Relaxed structures from a DFT study of gaseous VO2F; name: fluorodioxovanadium

They can include metastable forms and fragments. An ion may have rearranged or come apart. Learned potentials proposed many of the starting structures.

The neutral form of VO2F (1 F, 2 O and 1 V atoms, singlet), relaxed in ωB97X-D3(BJ):
4
pbc="F F F"
V -0.152 -0.011 -0.111
O 0.822 -0.817 -1.037
O 0.083 1.533 -0.248
F -0.753 -0.705 1.396

The cation of VO2F (1 F, 2 O and 1 V atoms, charge +1, doublet), relaxed in ωB97X-D3(BJ):
4
pbc="F F F"
V -0.373 -0.077 -0.207
O 0.816 -0.743 -0.91
O 0.169 1.513 -0.226
F -0.612 -0.693 1.343

The anion of VO2F (1 F, 2 O and 1 V atoms, charge -1, doublet), relaxed in ωB97X-D3(BJ):
4
pbc="F F F"
V -0.035 0.005 -0.019
O -1.175 -1.161 -0.003
O -0.364 1.387 -0.823
F 1.574 -0.231 0.845
